Relaxed surfaces of SiCd2S4 (I-4)

Miller indices refer to the conventional cell with roughly a = 5.7 Å, c = 10.8 Å. A slab's termination, or an adsorbate's site, needn't be the most stable one. Unless it was free, the lattice is the bulk crystal's, which may come from another functional.

A (001) slab (12 Cd, 24 S and 6 Si atoms), relaxed in r2SCAN with the first 16 atoms held:
42
Lattice="7.702 0 0 0 7.702 0 0 0 30.8364" pbc="T T F"
Cd 5.777 1.926 12.675
Cd 1.926 5.777 12.675
S 0.174 1.667 14.09
S 3.677 2.184 14.09
S 4.025 5.518 14.09
S 7.528 6.035 14.09
Si 0 0 15.418
Cd 3.851 0 15.418
Cd 0 3.851 15.418
Si 3.851 3.851 15.418
S 6.035 0.174 16.746
S 5.518 3.677 16.746
S 2.184 4.025 16.746
S 1.667 7.528 16.746
Cd 1.926 1.926 18.161
Cd 5.777 5.777 18.161
Cd 5.777 5.777 8.327
S 3.856 1.547 8.509
S 7.697 2.304 8.509
S 0.368 5.597 8.702
S 3.483 5.956 8.702
Si 3.8 0.062 9.947
Cd 0.088 0.281 9.947
Cd 3.763 3.57 9.947
Si 0.051 3.789 9.947
S 6.014 4.027 11.204
S 5.539 7.526 11.204
S 2.204 0.211 11.361
S 1.647 3.64 11.361
S 0.209 5.498 19.48
S 3.642 6.055 19.48
S 4.026 1.689 19.635
S 7.527 2.163 19.635
Si 0.062 3.901 20.892
Cd 3.57 3.938 20.893
Cd 0.281 7.615 20.893
Si 3.789 7.652 20.892
S 5.955 4.218 22.139
S 5.598 7.335 22.139
S 2.304 0.005 22.331
S 1.547 3.846 22.331
Cd 5.777 1.926 22.521

A (001) slab (12 Cd, 24 S and 6 Si atoms), relaxed in r2SCAN with the first 14 atoms held:
42
Lattice="5.4462 0 0 0 10.8923 0 0 0 29.4215" pbc="T T F"
S 3.779 1.421 12.675
S 1.667 4.025 12.675
S 3.779 6.868 12.675
S 1.667 9.471 12.675
Cd 0 0 14.003
Si 2.723 2.723 14.003
Cd 0 5.446 14.003
Si 2.723 8.169 14.003
S 1.421 1.667 15.331
S 4.025 3.779 15.331
S 1.421 7.113 15.331
S 4.025 9.226 15.331
Cd 2.723 0 16.746
Cd 2.723 5.446 16.746
S 4.028 6.261 7.063
S 1.418 10.078 7.063
S 4.797 1.89 7.412
S 0.649 3.556 7.412
Cd 2.723 8.169 8.111
Si 0.331 0.08 8.572
Si 5.115 5.367 8.571
Cd 2.723 2.723 8.785
S 1.175 6.483 9.587
S 4.271 9.856 9.587
S 1.462 1.016 10.113
S 3.985 4.431 10.113
Cd 0 8.169 11.169
Cd 0 2.723 11.303
S 4.498 6.708 18.116
S 0.944 9.627 18.109
S 4.306 1.375 18.162
S 1.138 4.07 18.159
Cd 2.721 8.173 19.208
Si 5.436 0.141 19.468
Si 0.011 5.3 19.468
Cd 2.722 2.725 19.754
S 1.49 6.407 20.735
S 3.958 9.932 20.739
S 1.15 1.086 20.892
S 4.299 4.355 20.896
Cd 5.444 8.166 21.162
Cd 1.57 3.577 23.336

A (112) slab (8 Cd, 16 S and 4 Si atoms), relaxed in r2SCAN with the first 10 atoms held:
28
Lattice="6.7023 0 0 0 7.702 0 0 0 26.8681" pbc="T T F"
Si 2.277 0 11.247
Cd 5.628 1.926 11.247
Cd 2.277 3.851 11.247
S 2.406 0.174 13.374
S 5.779 5.518 13.494
S 5.58 2.184 13.778
S 2.109 3.677 13.797
Cd 0.064 0 14.399
Si 0.064 3.851 14.399
Cd 3.415 5.777 14.399
S 3.292 2.445 7.226
S 3.637 5.71 7.206
S 6.48 3.608 7.26
Si 4.575 3.899 8.056
Cd 3.889 0.316 8.212
Cd 1.407 5.126 8.167
S 4.63 4.031 10.22
S 1.295 1.659 10.321
S 1.099 6.036 10.56
S 4.32 7.53 10.65
S 3.478 1.602 16.01
S 0.145 3.988 16.544
S 6.509 7.497 16.947
Cd 1.247 1.785 17.06
S 3.451 6.04 17.085
Si 4.44 0.285 17.417
Cd 4.463 3.545 17.521
S 4.369 1.46 19.165

A (123) slab (12 Cd, 24 S and 6 Si atoms), relaxed in r2SCAN with the first 17 atoms held:
42
Lattice="6.7023 0 0 -2.2127 11.9753 0 0 0 27.8346" pbc="T T F"
Cd 1.203 8.891 11.731
S 2.509 11.075 11.759
Cd 4.554 7.033 12.238
S -1.162 9.378 12.536
Si 4.554 3.318 13.251
S 2.212 7.136 13.271
S 5.74 5.09 13.411
Cd 1.203 1.461 13.758
S 2.509 3.644 13.786
Cd 2.341 11.578 14.265
S 5.541 1.948 14.563
Si 2.341 7.863 15.278
S 0 11.68 15.299
S 3.527 9.635 15.439
Cd -1.01 6.005 15.785
S 0.296 8.189 15.813
Cd 2.341 4.148 16.292
S 0.99 4.139 8.169
Cd -0.841 8.613 8.988
S 4.29 10.354 9.115
S 1.372 7.631 9.25
Si 0.459 5.677 9.544
S 5.019 6.177 9.623
Cd 3.205 4.292 9.838
Cd 0.226 2.682 10.416
S 4.501 2.59 11.183
Si 4.534 10.777 11.18
S 1.282 0.56 11.332
S 1.244 4.906 11.325
S 3.331 6.517 16.572
S 0.009 4.282 17.238
Si 2.29 0.466 17.344
S 3.533 2.188 17.516
Cd 3.327 11.057 17.555
S 0.387 0.823 18.089
Cd 0.668 8.456 18.32
S 1.078 10.953 18.604
Si 0.003 4.974 19.356
Cd 3.069 3.776 19.683
S 4.728 5.534 19.769
S 1.227 6.665 19.783
S 0.805 3.408 20.494
